Relaxed structures from a DFT study of CH3 adsorbed on Al/Ni-terminated NiAl(110) precovered with 12.8 Al per nm²

They can include metastable forms and reference structures, such as a clean host or a free molecule. Learned potentials proposed many of the starting structures, and made any amorphous part.

A slab (Al44CH3Ni32), relaxed in rev-vdW-DF2 with the first 32 atoms held:
80
Lattice="9.9787 0 0 -3.3262 9.408 0 0 0 25" pbc="T T F"
Ni 0 0 6
Al 2.495 0 6
Ni 4.989 0 6
Al 7.484 0 6
Al -0.832 2.352 6
Ni 1.663 2.352 6
Al 4.158 2.352 6
Ni 6.652 2.352 6
Ni -1.663 4.704 6
Al 0.832 4.704 6
Ni 3.326 4.704 6
Al 5.821 4.704 6
Al -2.495 7.056 6
Ni 0 7.056 6
Al 2.495 7.056 6
Ni 4.989 7.056 6
Al 0.832 1.176 8.037
Ni 3.326 1.176 8.037
Al 5.821 1.176 8.037
Ni 8.316 1.176 8.037
Ni 0 3.528 8.037
Al 2.495 3.528 8.037
Ni 4.989 3.528 8.037
Al 7.484 3.528 8.037
Al -0.832 5.88 8.037
Ni 1.663 5.88 8.037
Al 4.158 5.88 8.037
Ni 6.653 5.88 8.037
Ni -1.663 8.232 8.037
Al 0.832 8.232 8.037
Ni 3.326 8.232 8.037
Al 5.821 8.232 8.037
Al 4.169 2.354 10.039
Al 0.83 4.715 10.039
Ni 3.327 4.704 10.01
Al 5.823 4.693 10.039
Al 2.484 7.054 10.039
Ni 0 0 10.09
Ni 4.99 0 10.085
Al 7.491 0.012 10.081
Ni 1.658 2.345 10.05
Al 9.138 2.341 10.081
Ni 6.65 2.354 10.091
Ni -1.663 4.704 10.085
Al -2.486 7.067 10.08
Ni 0.003 7.054 10.09
Ni 4.994 7.063 10.05
Al -0.838 9.396 10.08
Al 2.52 3.563 12.028
Al 4.133 5.844 12.029
Al 0.855 1.21 12.127
Ni 3.349 1.227 12.057
Ni 8.345 1.156 12.147
Ni 5.036 3.495 12.059
Ni 0.041 3.567 12.057
Ni 6.612 5.842 12.057
Ni 1.617 5.912 12.058
Ni 3.303 8.181 12.057
Al 5.797 8.199 12.127
Ni -1.692 8.253 12.144
Al 5.828 1.15 12.152
Al 7.511 3.53 12.152
Al -0.858 5.879 12.152
Al 0.824 8.257 12.152
Al 3.96 2.505 14.123
Al 1.044 4.57 14.122
Al 5.616 4.838 14.122
Al 2.689 6.904 14.121
Al 2.645 0.167 14.162
Al -0.723 2.553 14.163
Al 7.377 6.86 14.161
Al 4.006 9.239 14.162
Al -0.001 0.002 14.559
Al 6.654 2.351 14.605
Al -0.001 7.056 14.608
Al 3.334 4.707 15.613
C 3.343 4.716 17.587
H 4.102 4.02 17.977
H 2.363 4.412 17.985
H 3.572 5.721 17.971

A slab (Al44CH3Ni32), relaxed in rev-vdW-DF2 with the first 32 atoms held:
80
Lattice="9.9787 0 0 -3.3262 9.408 0 0 0 25" pbc="T T F"
Ni 0 0 6
Al 2.495 0 6
Ni 4.989 0 6
Al 7.484 0 6
Al -0.832 2.352 6
Ni 1.663 2.352 6
Al 4.158 2.352 6
Ni 6.652 2.352 6
Ni -1.663 4.704 6
Al 0.832 4.704 6
Ni 3.326 4.704 6
Al 5.821 4.704 6
Al -2.495 7.056 6
Ni 0 7.056 6
Al 2.495 7.056 6
Ni 4.989 7.056 6
Al 0.832 1.176 8.037
Ni 3.326 1.176 8.037
Al 5.821 1.176 8.037
Ni 8.316 1.176 8.037
Ni 0 3.528 8.037
Al 2.495 3.528 8.037
Ni 4.989 3.528 8.037
Al 7.484 3.528 8.037
Al -0.832 5.88 8.037
Ni 1.663 5.88 8.037
Al 4.158 5.88 8.037
Ni 6.653 5.88 8.037
Ni -1.663 8.232 8.037
Al 0.832 8.232 8.037
Ni 3.326 8.232 8.037
Al 5.821 8.232 8.037
Al 4.156 2.349 10.049
Al 9.138 2.331 10.048
Al 5.829 4.716 10.022
Al 2.478 7.04 10.048
Ni 0.003 -0.001 10.077
Al 7.487 0.015 10.055
Ni 1.664 2.334 10.081
Ni 6.654 2.357 10.057
Ni -1.651 4.708 10.068
Al 0.845 4.712 10.055
Ni 3.331 4.707 10.056
Al -2.478 7.079 10.079
Ni -0.002 7.059 10.078
Ni 4.989 7.069 10.068
Al -0.844 9.391 10.098
Ni 1.646 9.403 10.081
Ni -0.001 3.494 12.012
Ni 5.022 3.574 11.981
Ni 6.641 5.864 12.041
Ni 3.296 8.22 12.012
Al 0.851 1.175 12.137
Ni 3.349 1.209 12.122
Al 5.838 1.183 12.102
Ni 8.331 1.163 12.117
Al 2.496 3.547 12.102
Al 7.498 3.513 12.121
Al -0.849 5.849 12.109
Ni 1.645 5.891 12.117
Al 4.139 5.888 12.121
Al 0.825 8.25 12.137
Al 5.798 8.206 12.109
Ni -1.671 8.221 12.266
Al 4.213 2.43 14.011
Al -0.709 2.417 14.149
Al 0.769 4.535 14.103
Al 5.849 4.744 14.089
Al 2.516 7.194 14.149
Al 4.019 9.294 14.103
Al 2.625 0.183 14.184
Al 7.348 6.863 14.205
Al -0.048 6.967 14.526
Al 6.585 9.333 14.525
Al 3.283 4.775 14.749
Al 6.734 2.336 14.751
C 2.828 0.478 16.174
H 3.893 0.435 16.454
H 2.426 1.465 16.452
H -1.039 9.118 16.75
